Relaxed structures: amorphous SiO2/HfO2 with an oxide layer of 50% Ag and 50% Nd

Each slab has the added oxide between SiO2 below and HfO2 above. Learned potentials melted, quenched and relaxed it. DFT then relaxed only its middle, for up to 12 steps.

A slab (Ag4Hf24Nd4O104Si24), relaxed in r2SCAN:
160
Lattice="10.5 0 0 0 10.5 0 0 0 29" pbc="T T F"
O 3.287 2.171 5.23
O 3.533 9.895 5.174
O 1.272 0.677 5.263
O 3.229 7.18 5.524
O 9.991 2.781 5.617
O 2.45 4.68 5.741
Si 2.821 0.724 5.777
O 5.011 3.895 5.918
O 9.232 0.253 5.966
Si 0.002 1.269 6.024
O 7.404 2.807 6.074
Si 3.462 3.5 6.137
Si 3.416 8.642 6.205
Si 2.376 6.126 6.435
Si 8.826 3.444 6.545
O 8.62 5.064 6.644
O 0.836 6.633 6.597
Si 6.089 3.212 6.921
O 1.993 8.897 7.001
O 4.726 8.61 7.138
O 7.237 9.408 7.092
O 6.768 6.92 7.338
Si 8.752 9.887 7.266
O 3.221 0.674 7.383
O 9.786 8.64 7.438
Si 0.744 7.982 7.527
O 0.48 1.343 7.584
O 5.498 1.942 7.743
O 3.233 3.182 7.736
Si 7.53 5.58 7.76
Si 6.188 8.374 7.756
O 6.457 4.384 7.973
O 3.021 6.167 7.95
O 9.069 2.975 8.087
Si 3.953 1.817 8.285
O 8.807 0.345 8.585
Si 9.789 1.639 8.644
O 1.202 7.602 9.087
O 8.325 5.709 9.151
O 5.99 8.533 9.346
Ag 0.061 4.821 9.363
Si 2.513 6.558 9.457
O 3.882 1.838 9.87
O 10.135 1.897 10.196
O 3.739 7.32 10.214
O 1.974 5.32 10.291
O 3.869 9.87 10.33
Si 4.812 8.544 10.498
O 8.171 3.54 10.712
Si 7.947 5.153 10.675
Ag 1.441 9.228 11.029
Si 3.772 0.799 11.142
Ag 1.881 3.237 11.109
O 6.523 5.573 11.179
Si 9.024 2.329 11.393
O 9.247 5.839 11.397
O 2.322 1.054 11.836
O 5.536 8.542 11.924
O 8.177 1.128 11.956
O 4.853 0.919 12.302
O 10.014 3.049 12.499
O 0.093 7.753 12.693
Si 9.394 6.647 12.797
Nd 5.789 6.478 13.082
O 2.626 8.687 13.056
O 7.987 7.213 13.261
Nd 6.703 10.442 13.259
O 9.917 5.432 13.819
Si 1.249 8.267 13.816
Si 9.62 3.818 13.868
Nd 2.835 0.31 14.125
O 8.077 3.606 14.227
O 0.828 9.74 14.394
O 5.704 4.693 14.57
O 4.987 0.035 14.874
O 1.304 7.151 14.936
O 0.13 3.306 15.009
O 6.115 7.872 15.039
Ag 9.532 10.421 15.02
O 7.687 0.738 15.375
Si 6.997 4.2 15.352
O 7.746 5.638 15.849
Si 7.245 7.189 16.021
O 8.577 8.092 16.115
Nd 10.348 6.219 16.244
O 3.328 8.795 16.309
Hf 5.176 9.298 16.328
O 1.896 1.878 16.362
Si 0.637 2.891 16.498
O 6.984 3.163 16.584
Hf 7.864 1.407 17.235
O 1.155 4.281 17.189
O 9.815 2.539 17.422
O 6.507 7.442 17.474
O 6.723 10.119 17.619
O 1.511 6.83 17.897
O 4.279 10.457 17.931
O 9.27 10.376 17.988
O 3.871 3.384 18.051
O 4.018 6.766 18.116
O 1.688 10.315 18.126
Hf 2.894 1.484 18.227
O 9.333 6.938 18.189
Hf 2.727 8.53 18.305
Hf 8.204 8.642 18.293
Hf 2.784 5.151 18.377
O 6.583 1.768 18.99
O 6.466 5.072 19.227
O 1.4 1.956 19.418
Hf 5.538 6.814 19.448
Hf 5.425 3.425 19.473
Hf 0.164 10.429 19.498
Hf 5.584 10.408 19.497
Hf 10.399 3.374 19.564
Hf 0.197 6.792 19.6
O 1.368 4.998 19.737
O 6.673 8.599 19.707
O 1.292 8.551 19.771
O 4.109 8.712 19.876
O 4.158 1.545 19.962
O 9.408 1.649 20.033
O 9.376 5.043 20.026
O 4.063 5.103 20.015
O 9.345 8.735 20.005
O 0.03 3.368 21.639
O 5.277 3.374 21.623
O 0.029 6.87 21.64
O 5.278 6.875 21.619
O 0.028 10.367 21.637
O 5.276 10.376 21.622
O 2.752 3.374 21.821
O 8.003 3.377 21.828
O 2.749 6.873 21.817
O 8.005 6.878 21.828
O 2.749 10.371 21.818
O 8.002 10.38 21.829
Hf 3.869 1.623 22.104
Hf 9.12 1.626 22.123
Hf 3.868 5.125 22.104
Hf 9.12 5.126 22.124
Hf 3.868 8.623 22.101
Hf 9.119 8.629 22.122
Hf 1.289 3.37 23.218
Hf 6.53 3.377 23.211
Hf 1.288 6.871 23.218
Hf 6.53 6.878 23.208
Hf 1.287 10.369 23.217
Hf 6.528 10.379 23.211
O 2.439 1.62 23.636
O 5.238 1.63 23.579
O 7.68 1.63 23.646
O 10.497 1.62 23.592
O 2.435 5.125 23.636
O 5.237 5.131 23.578
O 7.677 5.128 23.641
O 10.492 5.119 23.597
O 2.436 8.618 23.636
O 5.237 8.628 23.575
O 7.677 8.63 23.642
O 10.492 8.627 23.596

A slab (Ag4Hf24Nd4O104Si24), relaxed in r2SCAN:
160
Lattice="10.5 0 0 0 10.5 0 0 0 29" pbc="T T F"
O 6.418 1.572 5.43
O 4.098 6.416 5.431
O 6.151 4.342 5.456
O 1.29 6.825 5.475
O 8.534 3.008 5.603
O 9.166 7.465 5.575
O 7.341 9.453 5.736
O 0.769 2.7 6.002
Si 6.956 3.012 5.999
O 6.619 6.899 6.007
O 4.811 10.078 5.995
O 10.021 4.987 6.064
Si 5.498 5.743 6.063
Si 6.309 0.128 6.189
Si 10.364 6.546 6.205
Si 2.75 7.057 6.17
Si 7.791 7.989 6.29
Si 9.867 3.431 6.41
O 2.774 8.665 6.401
O 2.642 0.963 6.46
Si 3.431 10.082 6.823
Si 2.055 2.389 6.958
O 3.116 3.634 6.978
O 6.863 2.955 7.632
O 5.06 5.32 7.569
O 2.64 6.227 7.564
O 6.517 0.387 7.774
O 10.346 6.828 7.816
Si 3.524 4.917 7.922
O 8.091 8.083 7.897
O 9.66 3.035 7.985
O 3.594 10.123 8.43
O 1.585 2.335 8.516
Si 6.589 1.735 8.659
Si 9.029 7.041 8.736
O 8.13 5.674 8.91
Si 0.192 2.771 9.194
O 5.122 2.142 9.287
O 3.489 5.058 9.565
O 4.324 7.744 9.728
Si 3.835 9.303 9.803
O 7.432 1.276 9.98
O 10.271 1.506 10.126
O 0.213 4.079 10.146
O 9.769 7.455 10.108
O 5.823 5.527 10.443
Si 4.33 6.205 10.4
Si 7.441 5.595 10.455
O 4.879 10.344 10.536
O 8.286 9.347 10.586
Si 4.649 1.544 10.724
O 2.464 9.45 10.698
O 3.011 1.581 10.95
Si 7.624 0.162 11.158
O 8.268 4.364 11.197
O 7.679 6.915 11.379
Si 8.886 8.021 11.353
Si 9.898 4.336 11.546
Si 2.455 0.237 11.699
Si 10.2 1.406 11.727
O 3.678 6.453 11.879
O 5.464 2.109 11.958
O 8.722 0.904 12.161
O 0.956 0.538 12.286
O 6.562 10.198 12.297
O 10.233 2.903 12.383
O 10.422 5.482 12.466
O 9.58 8.313 12.741
O 3.54 10.437 12.868
Si 5.116 9.939 13.057
O 4.956 8.327 13.229
Si 3.807 7.158 13.353
Nd 7.034 2.151 13.747
Ag 1.517 3.107 13.773
O 2.47 7.844 14.063
Nd 10.351 6.796 14.308
O 5.475 0.3 14.367
O 4.19 6.011 14.412
O 3.486 2.944 14.799
O 8.207 3.879 14.785
Ag 8.042 9.058 14.919
O 8.423 0.832 15.055
O 8.175 6.832 15.11
Ag 0.148 0.603 15.191
O 1.401 5.082 15.383
O 2.332 0.186 15.539
Hf 4.162 1.187 15.674
Hf 3.345 4.724 15.655
Hf 2.353 8.746 15.896
O 6.066 2.2 15.991
Hf 7.586 5.191 16.04
Ag 0.023 3.537 16.238
O 0.511 8.332 16.217
O 5.535 5.004 16.527
O 4.72 10.082 16.806
Hf 7.87 1.404 16.928
O 9.848 1.697 17.411
O 3.832 2.149 17.445
O 8.891 5.707 17.492
O 3.349 7.944 17.466
O 7.803 9.951 17.498
O 7.648 3.455 17.632
O 3.284 5.036 17.662
Hf 5.59 3.197 18.027
Hf 4.943 6.358 18.169
O 6.225 7.828 18.248
Hf 5.9 9.816 18.274
Nd 9.471 8.156 18.369
O 6.358 1.355 18.471
O 1.764 10.444 18.934
O 6.224 5.027 19.037
O 1.127 7.381 19.028
O 1.615 2.666 19.243
Hf -0.001 1.385 19.252
Hf 3.197 1.465 19.254
Hf 8.284 4.782 19.255
Hf 2.624 8.546 19.326
Nd 1.779 5.104 19.405
O 4.296 10.088 19.684
O 9.675 10.154 19.738
O 4.418 3.024 19.768
O 9.506 3.2 19.772
O 9.32 6.408 19.84
O 3.806 6.727 19.775
O 2.879 1.378 21.432
O 8.129 1.378 21.435
O 2.879 4.88 21.432
O 8.129 4.879 21.434
O 2.88 8.378 21.432
O 8.13 8.376 21.434
O 0.157 1.375 21.634
O 5.408 1.377 21.63
O 0.157 4.875 21.633
O 5.408 4.876 21.629
O 0.158 8.376 21.631
O 5.407 8.378 21.629
Hf 4.296 3.128 21.915
Hf 9.545 3.124 21.92
Hf 4.295 6.627 21.915
Hf 9.545 6.625 21.92
Hf 4.297 10.128 21.916
Hf 9.546 10.123 21.919
Hf 1.633 1.375 23.019
Hf 6.882 1.376 23.02
Hf 1.633 4.874 23.019
Hf 6.882 4.876 23.02
Hf 1.634 8.374 23.018
Hf 6.881 8.376 23.019
O 0.487 3.125 23.447
O 2.928 3.127 23.387
O 5.737 3.128 23.443
O 8.178 3.128 23.393
O 0.489 6.625 23.444
O 2.929 6.627 23.39
O 5.737 6.628 23.441
O 8.178 6.627 23.394
O 0.488 10.124 23.445
O 2.93 10.127 23.389
O 5.737 10.128 23.441
O 8.178 10.126 23.392

A slab (Ag4Hf24Nd4O104Si24), relaxed in r2SCAN:
160
Lattice="10.5 0 0 0 10.5 0 0 0 29" pbc="T T F"
O 2.559 4.74 5.283
O 4.433 6.752 5.297
O 5.259 4.156 5.353
O 10.474 4.151 5.62
Si 4.066 5.213 5.731
O 2.59 8.597 5.729
O 5.955 1.586 5.838
O 5.133 9.379 5.793
O 7.864 3.404 6.03
O 10.284 9.016 6.008
Si 4.122 8.143 6.136
Si 6.244 3.152 6.217
Si 1.242 4.993 6.235
O 0.971 6.608 6.266
O 7.634 10.082 6.294
Si 1.165 8.214 6.437
Si 6.064 0.06 6.451
Si 9.262 3.897 6.695
Si 8.955 9.348 6.933
O 3.843 5.244 7.33
O 9.126 5.378 7.337
O 8.441 7.936 7.507
O 4.256 7.725 7.734
O 5.896 3.523 7.763
O 1.379 4.453 7.786
O 9.848 2.943 7.909
O 5.434 0.229 7.951
O 1.408 8.662 7.97
O 6.817 6.023 8.111
O 9.446 10.3 8.147
Si 8.358 6.497 8.187
Si 3.867 6.323 8.524
Si 6.134 4.733 8.824
Ag 1.106 0.396 8.906
Si 0.545 3.571 8.884
O 2.597 6.674 9.399
Si 5.87 0.196 9.523
O 4.844 5.472 9.533
Si 1.642 7.981 9.455
O 7.312 9.97 9.641
Si 8.812 0.13 9.693
O 1.331 2.456 9.822
O 8.629 6.454 9.751
O 7.091 4.038 9.907
O 8.517 1.739 9.975
O 0.021 4.644 9.953
O 0.347 7.382 10.097
O 5.947 1.664 10.242
O 2.249 9.197 10.289
O 4.747 9.869 10.29
Si 9.983 6.08 10.549
Si 7.267 2.581 10.598
O 9.919 10.072 10.646
Si 3.41 9.874 11.189
O 2.937 0.941 11.38
Si 1.806 2.159 11.445
O 2.57 3.397 12.1
Ag 3.665 5.41 12.07
O 9.902 5.961 12.091
O 7.391 2.921 12.152
O 0.575 1.689 12.412
Ag 9.473 8.923 12.398
O 3.662 9.027 12.488
O 4.824 6.946 13.161
Nd 4.217 2.125 13.607
Nd 10.186 4.315 13.59
O 6.389 8.816 13.638
Si 6.936 3.403 13.697
O 5.536 4.289 13.725
Si 4.694 8.655 13.769
Si 0.604 1.044 14.034
O 8.944 7.784 14.124
O 2.113 0.464 14.185
O 8.165 4.151 14.339
O 6.425 2.03 14.37
O 4.589 10.313 14.355
O 10.107 10.371 14.479
Si 7.476 8.144 14.639
Ag 8.048 0.647 14.726
O 0.338 2.416 14.85
Hf 4.91 6.006 14.881
O 3.086 5.147 15.037
O 3.975 7.97 15.143
O 0.429 5.625 15.237
O 6.706 6.867 15.339
O 3.503 2.118 15.623
Hf 3.249 0.064 15.813
Si 1.814 5.3 15.988
O 7.781 9.003 16.031
Nd 10.189 8.098 16.17
O 2.003 9.2 16.776
O 1.774 4.025 17.017
O 1.858 6.523 17.107
Nd 10.272 2.589 17.172
O 5.159 3.862 17.247
O 4.976 6.496 17.16
O 4.976 9.16 17.208
O 1.899 1.198 17.292
O 8.333 1.263 17.272
O 8.364 3.951 17.252
O 5.133 1.318 17.388
O 8.573 6.856 17.396
Hf 6.744 7.784 17.426
Hf 3.474 2.661 17.65
Hf 3.412 7.908 17.597
Hf 6.83 2.716 17.749
O 10.203 9.476 18.173
Hf 8.608 0.065 18.836
Hf 8.655 5.343 18.769
O 6.984 9.346 18.757
Hf 1.485 10.41 18.77
O 10.383 4.151 18.87
Hf 5.087 5.225 18.852
Hf 1.5 5.318 18.908
Hf 5.114 10.474 18.864
O 3.307 4.153 19.053
O 3.244 9.357 19.052
O 6.818 4.114 19.203
O 6.722 6.653 19.201
O 10.381 1.267 19.275
O 3.446 1.406 19.312
O 6.829 1.371 19.343
O 10.441 6.605 19.327
O 3.373 6.689 19.275
O 1.605 5.472 20.95
O 5.107 5.472 20.95
O 8.608 5.472 20.948
O 1.607 0.221 20.951
O 5.105 0.221 20.951
O 8.608 0.221 20.952
O 1.607 2.746 21.143
O 5.107 2.747 21.145
O 8.604 2.747 21.143
O 1.606 7.998 21.142
O 5.106 7.998 21.145
O 8.606 7.997 21.143
Hf 3.356 1.632 21.434
Hf 6.855 1.632 21.434
Hf 10.355 1.632 21.433
Hf 3.356 6.883 21.432
Hf 6.856 6.883 21.432
Hf 10.355 6.882 21.432
Hf 1.607 4.218 22.532
Hf 5.107 4.218 22.533
Hf 8.606 4.219 22.533
Hf 1.606 9.468 22.534
Hf 5.107 9.468 22.535
Hf 8.607 9.468 22.535
O 3.356 0.262 22.909
O 6.856 0.261 22.908
O 10.357 0.262 22.908
O 3.355 5.512 22.906
O 6.858 5.512 22.906
O 10.355 5.513 22.906
O 3.356 3.071 22.959
O 6.856 3.07 22.961
O 10.355 3.071 22.956
O 3.355 8.32 22.958
O 6.857 8.32 22.96
O 10.357 8.32 22.957

A slab (Ag4Hf24Nd4O104Si24), relaxed in r2SCAN:
160
Lattice="10.5 0 0 0 10.5 0 0 0 29" pbc="T T F"
O 8.712 0.802 5.299
O 0.924 1.578 5.414
O 3.571 0.845 5.466
O 9.361 3.34 5.541
O 3.072 6.178 5.455
O 2.744 3.464 5.555
O 8.337 8.736 5.741
O 6.132 10.405 5.697
Si 9.87 1.815 5.879
O 0.664 5.128 5.863
O 4.128 8.732 5.925
Si 2.43 1.911 5.983
O 8.807 6.131 5.951
Si 7.721 10.218 6.043
Si 2.249 4.91 6.104
Si 4.583 10.281 6.224
Si 9.651 4.77 6.285
Si 3.612 7.319 6.511
Si 8.448 7.494 6.781
O 4.711 6.505 7.39
O 9.931 1.533 7.483
O 7.008 7.413 7.475
O 2.352 7.602 7.521
O 2.51 1.845 7.61
O 2.392 4.998 7.728
O 7.852 10.403 7.655
O 4.439 0.126 7.827
O 9.295 4.494 7.858
O 9.434 7.773 8.059
O 7.606 2.42 8.151
O 6.715 4.896 8.239
Si 6.062 6.389 8.25
Si 8.604 1.15 8.336
Si 3.667 1.329 8.629
Si 7.96 3.932 8.61
Si 2.115 6.365 8.56
O 4.771 2.489 9.005
O 0.802 6.93 9.291
Si 9.775 7.394 9.641
Ag 5.787 9.76 9.578
O 2.928 0.653 9.82
O 9.144 0.844 9.816
O 3.133 6.28 9.791
O 5.939 6.833 9.794
O 7.301 3.531 10.171
Si 5.649 3.115 10.308
O 9.072 8.566 10.526
O 4.989 4.533 10.69
O 9.564 6.139 10.701
O 3.059 8.72 10.678
O 0.886 10.157 10.967
Si 2.497 10.181 11.012
Si 10.102 0.649 11.135
Si 2.973 7.177 11.129
Si 5.544 5.983 11.164
O 1 4.492 11.305
O 6.8 9.795 11.416
O 5.322 2.027 11.504
O 0.183 2.089 11.518
O 2.841 2.721 11.684
Si 0.287 5.864 11.816
O 4.34 6.826 11.908
O 1.572 6.953 11.906
Si 8.203 9.155 11.86
Si 1.321 3.108 12.069
O 3.28 0.25 12.294
O 6.668 5.96 12.264
O 9.191 10.466 12.29
Si 3.933 1.762 12.455
Ag 8.255 4.642 12.906
Ag 6.654 0.88 13.23
O 8.048 8.334 13.224
O 10.282 5.853 13.303
O 1.305 3.155 13.664
O 4.279 1.931 13.981
O 9.237 3.233 14.3
Nd 5.857 6.911 14.315
O 3.71 6.492 14.576
Ag 4.658 3.944 14.654
Si 0.255 3.1 14.92
Nd 1.465 6.554 14.891
O 6.609 4.885 15.212
Nd 8.587 9.56 15.181
O 7.17 1.385 15.356
O 10.493 8.302 15.612
O 0.275 1.668 15.671
Hf 7.738 3.276 15.66
O 0.597 4.488 15.718
O 6.504 8.661 15.873
Nd 5.275 1.33 17.098
O 9.109 3.331 17.237
O 1.478 6.567 17.29
O 6.624 3.242 17.387
O 4.026 3.295 17.37
O 4.263 9.797 17.398
O 1.453 10.013 17.423
O 9.323 10.049 17.381
O 6.695 6.429 17.515
O 4.217 6.527 17.463
O 9.466 6.514 17.548
Hf 5.484 8.152 17.636
Hf 0.357 1.198 17.703
Hf 0.264 8.279 17.667
O 1.216 3.002 17.757
Hf 0.282 4.829 17.789
Hf 5.445 4.84 17.898
O 7.033 1.133 18.687
O 7.008 8.503 18.905
Hf 2.824 3.003 19.01
Hf 8.036 3.044 18.978
Hf 8.109 6.537 18.979
Hf 2.853 6.58 18.993
Hf 2.928 10.007 18.965
Hf 8.217 10.096 19.073
O 1.76 1.184 19.237
O 1.744 4.887 19.222
O 1.747 8.271 19.18
O 4.238 1.315 19.34
O 6.95 4.759 19.336
O 9.521 1.368 19.377
O 9.479 4.723 19.432
O 9.524 8.324 19.426
O 4.251 4.808 19.495
O 4.302 8.242 19.462
O 3.123 3.037 21.104
O 8.377 3.056 21.103
O 3.128 6.527 21.109
O 8.38 6.555 21.102
O 3.122 10.05 21.113
O 8.374 10.044 21.111
O 0.4 3.049 21.305
O 5.652 3.046 21.291
O 0.407 6.55 21.302
O 5.653 6.543 21.293
O 0.401 10.046 21.317
O 5.647 10.048 21.307
Hf 4.531 1.298 21.593
Hf 9.788 1.299 21.596
Hf 4.532 4.793 21.587
Hf 9.787 4.801 21.589
Hf 4.539 8.292 21.591
Hf 9.787 8.296 21.6
Hf 1.871 3.045 22.692
Hf 7.116 3.051 22.683
Hf 1.871 6.541 22.694
Hf 7.121 6.546 22.684
Hf 1.872 10.044 22.701
Hf 7.119 10.048 22.692
O 0.721 1.299 23.126
O 3.162 1.298 23.069
O 5.969 1.304 23.116
O 8.407 1.305 23.058
O 0.718 4.799 23.121
O 3.161 4.784 23.064
O 5.966 4.797 23.113
O 8.408 4.805 23.054
O 0.723 8.291 23.131
O 3.163 8.288 23.058
O 5.972 8.294 23.115
O 8.411 8.297 23.067

A slab (Ag4Hf24Nd4O104Si24), relaxed in r2SCAN:
160
Lattice="10.5 0 0 0 10.5 0 0 0 29" pbc="T T F"
O 4.519 5.859 5.223
O 4.384 8.617 5.325
O 6.736 7.377 5.362
O 4.951 3.143 5.558
O 8.844 5.83 5.701
Si 5.155 7.275 5.746
O 5.227 0.574 5.76
O 8.979 3.137 5.899
O 2.621 10.382 6.012
O 0.638 4.596 6.157
Si 4.517 4.554 6.214
Si 4.161 9.939 6.231
Si 8.043 7.101 6.297
O 8.569 0.456 6.406
Si 9.541 4.578 6.416
O 9.036 8.365 6.359
O 1.422 2.11 6.467
Si 5.426 1.963 6.575
Si 8.461 1.982 6.921
O 3.075 4.313 6.908
Si 1.598 0.597 7.048
Si 1.624 3.633 7.021
O 6.899 2.22 7.14
Si 9.264 9.726 7.196
O 0.322 10.137 7.24
O 5.689 4.797 7.321
O 5.017 7.252 7.373
O 7.51 6.721 7.795
O 4.508 1.939 7.929
O 4.37 9.854 7.871
O 9.303 4.631 8.05
Si 6.006 6.187 8.093
O 9.339 2.092 8.303
O 2.257 0.732 8.526
O 1.1 3.578 8.574
Si 3.866 0.668 8.712
O 8.564 9.489 8.663
Si 10.008 3.449 8.935
Ag 3.186 8.139 8.929
Ag 10.145 6.593 8.974
O 5.875 5.976 9.708
O 1.4 7.587 9.839
Si 8.733 9.741 10.247
O 4.198 0.461 10.26
O 10.17 0.022 10.357
O 9.772 3.633 10.473
O 8.945 8.115 10.52
O 7.503 10.333 10.992
O 1.932 1.154 11.32
Si 6.183 5.87 11.347
Si 1.287 7.664 11.446
O 7.807 6.023 11.618
Si 0.617 0.206 11.666
Si 3.511 1.017 11.66
O 0.023 6.652 11.846
Si 8.974 7.167 11.794
O 4.396 2.314 12.032
O 1.061 9.168 12.036
O 5.306 7.026 12.068
O 2.671 7.161 12.099
O 5.765 4.523 12.152
O 7.194 2.388 12.256
Nd 9.313 2.91 12.571
Si 5.766 2.932 12.695
O 10.292 0.973 12.787
O 3.541 0.005 12.903
Si 3.967 7.067 13.053
O 8.651 8.085 13.074
Ag 7.201 10.301 13.078
O 3.895 5.799 14.004
O 4.163 8.348 14.044
O 5.688 2.862 14.335
Si 3.405 9.763 14.331
O 9.99 6.343 14.526
Si 8.963 7.613 14.586
O 9.546 3.366 15
Nd 5.812 5.215 15.123
O 2.017 9.435 15.085
O 6.981 10 15.152
O 7.636 7.008 15.299
O 4.202 0.111 15.459
O 9.578 8.776 15.513
O 10.481 0.987 15.669
Hf 6.013 1.006 15.791
Ag 2.501 5.924 15.88
Si 9.403 2.103 16.012
Hf 9.473 5.347 16.138
O 7.815 1.859 16.233
O 4.337 4.447 16.516
O 7.642 4.565 16.456
Hf 0.556 9.82 16.466
O 0.677 4.586 16.787
Nd 7.682 8.701 17.165
O 9.365 6.854 17.509
Nd 3.92 9.03 17.451
O 5.966 10.309 17.508
O 5.695 7.39 17.612
O 2.241 7.452 17.574
O 9.582 2.337 17.689
O 5.742 2.24 17.758
O 1.909 10.415 17.909
Hf 7.543 3.378 18.029
O 9.649 10 17.991
O 2.416 2.745 18.195
Hf 4.277 3.684 18.272
Hf 0.572 3.612 18.48
O 9.077 4.482 18.858
O 6.177 4.573 18.876
O 3.783 5.317 19.236
Hf 5.859 0.78 19.364
Hf 2.505 1.096 19.415
Hf 9.489 6.386 19.431
Hf 5.673 6.469 19.354
Hf 2.285 6.705 19.388
O 4.095 10.33 19.374
Hf 9.156 0.748 19.456
O 0.878 5.211 19.548
O 7.529 10.146 19.604
O 7.649 2.172 19.77
O 7.604 7.201 19.796
O 0.535 1.924 19.883
O 4.215 2.276 19.946
O 0.522 7.69 19.943
O 4.066 7.7 19.899
O 2.349 1.057 21.577
O 5.841 1.055 21.578
O 9.335 1.054 21.579
O 2.345 6.313 21.552
O 5.838 6.308 21.556
O 9.337 6.309 21.553
O 2.345 3.583 21.762
O 5.841 3.581 21.772
O 9.341 3.58 21.767
O 2.347 8.84 21.75
O 5.85 8.838 21.753
O 9.345 8.838 21.751
Hf 0.596 7.723 22.03
Hf 4.097 7.721 22.032
Hf 7.595 7.72 22.035
Hf 0.594 2.469 22.059
Hf 4.092 2.465 22.064
Hf 7.59 2.467 22.065
Hf 2.344 5.061 23.141
Hf 5.841 5.061 23.148
Hf 9.342 5.061 23.143
Hf 2.348 10.299 23.154
Hf 5.848 10.299 23.157
Hf 9.346 10.299 23.156
O 0.595 1.094 23.529
O 4.094 1.093 23.538
O 7.59 1.095 23.54
O 0.592 6.353 23.502
O 4.09 6.353 23.509
O 7.59 6.353 23.511
O 0.595 3.913 23.577
O 4.089 3.911 23.584
O 7.593 3.914 23.583
O 4.099 9.149 23.568
O 0.597 9.151 23.568
O 7.599 9.15 23.574

A slab (Ag4Hf24Nd4O104Si24), relaxed in r2SCAN:
160
Lattice="10.5 0 0 0 10.5 0 0 0 29" pbc="T T F"
O 7.79 6.24 5.292
O 4.939 6.402 5.343
O 10.41 6.859 5.282
O 6.233 4.165 5.517
O 9.533 4.225 5.622
O 2.525 7.428 5.666
O 0.733 9.463 5.653
O 2.498 0.951 5.832
Si 6.339 5.727 5.847
O 10.414 1.648 5.938
O 7.831 2.153 5.913
Si 9.263 5.832 5.874
Si 0.988 7.881 6.002
O 5.089 1.95 6.076
Si 1.001 0.464 6.28
Si 9.294 2.764 6.348
Si 6.422 2.822 6.384
Si 3.802 6.824 6.459
Si 3.625 1.691 6.743
O 2.949 3.075 7.23
O 4.55 7.909 7.424
O 3.467 5.588 7.492
O 6.349 5.993 7.453
O 9.305 6.053 7.498
O 0.857 7.606 7.604
O 1.061 4.887 7.841
O 0.977 0.293 7.885
O 7.126 8.416 7.928
O 3.947 0.714 7.977
O 9.174 3.035 7.971
O 6.599 3.22 7.971
Si 2.572 4.368 8.104
Si 0.24 6.236 8.234
Si 5.906 7.375 8.159
O 9.079 9.995 8.617
O 6.504 0.295 8.722
Si 7.905 3.385 8.948
Si 7.565 9.588 8.947
Si 0.089 0.032 9.177
Si 4.943 0.416 9.183
O 2.392 3.622 9.551
O 7.8 4.824 9.728
O 5.4 7.091 9.703
O 4.552 9.469 9.698
O 0.214 6.319 9.85
O 0.327 1.471 10.025
O 0.798 9.446 10.164
O 4.548 1.432 10.385
O 7.664 2.575 10.389
Si 1.239 2.825 10.424
O 7.516 8.988 10.416
Si 4.592 8.172 10.619
O 0.129 3.873 10.914
O 3.006 7.935 10.96
Si 7.173 4.071 11.095
Si 0.479 5.482 11.262
Si 1.914 9.093 11.317
O 5.626 4.249 11.355
O 2.266 2.351 11.634
Si 3.566 1.295 11.676
O 1.987 5.495 11.746
O 2.823 10.376 11.707
Si 7.131 8.469 11.912
O 5.467 8.444 11.971
O 7.604 6.965 12.133
O 8.006 4.367 12.448
O 9.981 6.003 12.406
Nd 3.72 4.333 12.545
O 0.976 8.806 12.606
O 7.814 9.597 12.815
O 4.388 1.831 12.929
Nd 9.449 0.485 12.964
Si 8.465 5.863 13.003
Ag 6.414 1.496 13.61
Si 1.118 8.794 14.263
O 8.211 6.032 14.542
O 8.276 1.236 14.643
O 3.7 4.469 14.697
O 10.464 9.934 14.712
O 2.469 9.504 14.781
O 0.74 7.403 14.926
Ag 4.394 2.072 15.26
O 7.024 8.999 15.505
O 5.004 6.806 15.66
Nd 4.744 9.061 15.681
Ag 7.774 2.888 16.023
O 2.298 1.732 16.133
Hf 8.406 10.262 16.272
Hf 3.939 5.344 16.422
Hf 1.3 0.122 16.53
Nd 7.3 6.779 16.513
Hf 0.459 7.025 16.91
O 10.034 0.764 17.047
O 4.469 0.357 17.059
O 9.518 5.695 17.127
O 4.51 3.552 17.177
O 2.11 5.818 17.173
O 9.162 8.526 17.26
O 1.695 8.71 17.255
O 7.326 4.238 17.547
O 7.23 0.565 17.552
O 5.563 8.539 17.897
Hf 3.171 2.022 17.954
O 5.299 5.865 18.195
O 1.889 3.42 18.393
O 2.026 0.409 18.46
Hf 5.684 0.048 18.696
Hf 8.781 5.004 18.883
Hf 5.56 3.891 18.975
O 0.519 7.155 19.004
O 4.942 1.893 19.102
O 7.933 6.8 19.074
Ag 10.498 1.984 19.212
Hf 1.942 5.234 19.239
O 3.134 7.078 19.334
Hf 1.97 8.863 19.273
Hf 8.974 8.498 19.368
Hf 5.045 7.467 19.461
O 0.072 4.574 19.809
O 3.982 9.453 19.78
O 7.275 9.532 19.803
O 3.787 4.511 19.859
O 0.134 9.597 19.856
O 7.234 4.297 19.954
O 1.984 3.013 21.489
O 5.482 3.012 21.489
O 8.983 3.012 21.491
O 1.981 8.263 21.491
O 5.483 8.263 21.493
O 8.983 8.263 21.493
O 1.984 0.288 21.685
O 5.485 0.287 21.685
O 8.983 0.287 21.69
O 1.986 5.538 21.683
O 5.482 5.537 21.686
O 8.984 5.536 21.689
Hf 0.235 4.424 21.974
Hf 3.734 4.423 21.974
Hf 7.232 4.424 21.974
Hf 0.234 9.673 21.977
Hf 3.733 9.675 21.974
Hf 7.233 9.674 21.979
Hf 1.985 1.76 23.072
Hf 5.484 1.758 23.073
Hf 8.983 1.759 23.074
Hf 1.985 7.008 23.073
Hf 5.483 7.008 23.075
Hf 8.985 7.008 23.075
O 0.234 3.05 23.444
O 3.733 3.052 23.446
O 7.229 3.051 23.445
O 0.234 8.298 23.447
O 3.73 8.302 23.444
O 0.234 0.611 23.5
O 3.735 0.612 23.499
O 7.233 0.611 23.504
O 0.237 5.859 23.498
O 3.734 5.861 23.502
O 7.232 5.862 23.499
O 7.233 8.301 23.45
